Monoclinic Ti6Bi2O from first principles

This crystal was derived from Ti6As2O (C2/m; itself a constructed crystal) by replacing As by P, then replacing P by Bi.

We optimised the atoms and lattice with plane-wave r2SCAN in our DFT code, keeping the symmetry. We then ran the hybrid HISS (our DFT code) on the result. For comparison we relaxed it with the hybrid HSE06 (our DFT code) and PBEsol (our DFT code).

Computing times, on virtual CPUs of a shared AMD EPYC server
Method | k-points | One run
r2SCAN (our DFT code) | 10×10×4 | 87 s on 1 CPU
r2SCAN (VASP) | 10×10×4 | not given
PBEsol (our DFT code) | 10×10×4 | 62 s on 1 CPU
r2SCAN (our DFT code, second run) | 10×10×4 | 61 s on 1 CPU
HISS (our DFT code) | 10×10×4 | 1.7 min on 8 CPUs
HSE06 (our DFT code) | 10×10×4 | 64 s on 8 CPUs
PBEsol+DMFT (w2dynamics) | 10×10×4 | not given
One run is the wall time to compute the 9-atom cell from scratch, at fixed geometry with those k-points, plus any analysis of its bands, orbitals and charges, which differs between methods. DMFT's k-points and times are for primitive cells, which can have fewer atoms, and one run covers its bands and all the iterations of its loop.

HSE06 tends to make a metal's bands too wide and its moments too large, so a GGA is often nearer to measurement. HISS tends to make a metal's bands too wide and its moments too large, so a GGA is often nearer to measurement. HISS is a doubly range-separated hybrid on PBE, with exact exchange only at middle range. The density of states is a broadened average over interpolated bands, and can be 20% or more from the value at the Fermi level itself.

Property | Method and value
Formation energy (eV/atom) | r2SCAN gives −0.678, HSE06 gives −0.643, PBEsol gives −0.685
Volume per atom (Å³) | r2SCAN gives 17.35, HSE06 gives 17.15, PBEsol gives 16.89
Bulk modulus (GPa) | PBEsol gives 120
Density of states at E_F (states/eV per atom) | r2SCAN gives 0.84, HSE06 gives 0.53, PBEsol gives 0.89, HISS gives 0.54
Shear modulus (GPa) | PBEsol gives 38
Debye temperature from elasticity (K) | PBEsol gives 286
Highest phonon at Γ (cm⁻¹) | PBEsol gives 491

It has no band gap in r2SCAN, and the states at the Fermi level are mainly Ti d. It has none in HISS or HSE06 either. The machine-learned potential SevenNet-0 has no result, as it relaxes the crystal to another structure. Dynamical mean-field theory (PBEsol+DMFT in w2dynamics; U = 4.6 eV and J = 0.57 eV on Ti d; a static U of 8 eV on O p) describes the paramagnet at 600 K. Such results depend on U and J, and some true Mott insulators stay metals. The paramagnet is a Fermi liquid. It has a mass enhancement of 1.4 and no large unscreened d moment.

At 0 K, PBEsol finds no imaginary vibration at the zone centre.

The crystal is monoclinic (C2/m). Its primitive cell in POSCAR format:
Ti6Bi2O
1.0
5.546 -1.7336 0.0502
5.546 1.7336 0.0502
-0.0051 0 8.118
O Ti Bi
1 6 2
Direct
0 0 0
0.0305 0.0305 0.7284
0.9695 0.9695 0.2716
0.3799 0.3799 0.5442
0.6201 0.6201 0.4558
0.3943 0.3943 0.9584
0.6057 0.6057 0.0416
0.2515 0.2515 0.2435
0.7485 0.7485 0.7565